Relaxed crystal structures

LiCaTiF6 (P-31c), relaxed in r2SCAN:
{"group": "P-31c", "cell": {"a": 5.168, "c": 9.802}, "sites": [["Ca", "2b", 0, 0, 0], ["Li", "2c", "1/3", "2/3", 0.25], ["Ti", "2d", "2/3", "1/3", 0.25], ["F", "12i", 0.3561, 0.0068, 0.1391]]}

Cs2CaTiF6 (Fm-3m), relaxed in r2SCAN:
{"group": "Fm-3m", "cell": {"a": 8.84}, "sites": [["Ca", "4a", 0, 0, 0], ["Ti", "4b", 0.5, 0.5, 0.5], ["Cs", "8c", 0.25, 0.25, 0.25], ["F", "24e", 0.2566, 0, 0]]}

Rb2CaTiF6 (Fm-3m), relaxed in r2SCAN:
{"group": "Fm-3m", "cell": {"a": 8.687}, "sites": [["Ca", "4a", 0, 0, 0], ["Ti", "4b", 0.5, 0.5, 0.5], ["Rb", "8c", 0.25, 0.25, 0.25], ["F", "24e", 0.2561, 0, 0]]}

Ca2TiF6 (I4/mmm), relaxed in r2SCAN:
{"group": "I4/mmm", "cell": {"a": 3.774, "c": 16}, "sites": [["Ti", "2a", 0, 0, 0], ["Ca", "4e", 0, 0, 0.3359], ["F", "8g", 0, 0.5, 0.0784], ["F", "4d", 0, 0.5, 0.25]]}

Ca2TiF6 (Immm), relaxed in r2SCAN:
{"group": "Immm", "cell": {"a": 3.776, "b": 11.317, "c": 5.336}, "sites": [["Ti", "2a", 0, 0, 0], ["Ca", "4g", 0, 0.335, 0], ["F", "4j", 0.5, 0, 0.2376], ["F", "8l", 0, 0.1622, 0.244]]}

Ca2TiF6 (P-3m1), relaxed in r2SCAN:
{"group": "P-3m1", "cell": {"a": 3.771, "c": 18.525}, "sites": [["Ti", "2d", "1/3", "2/3", 0.0771], ["Ca", "2c", 0, 0, 0.2405], ["Ca", "2d", "1/3", "2/3", 0.5865], ["F", "2d", "1/3", "2/3", 0.1965], ["F", "2d", "1/3", "2/3", 0.9597], ["F", "2d", "1/3", "2/3", 0.7153], ["F", "2d", "1/3", "2/3", 0.4577], ["F", "2c", 0, 0, 0.1137], ["F", "2c", 0, 0, 0.3694]]}
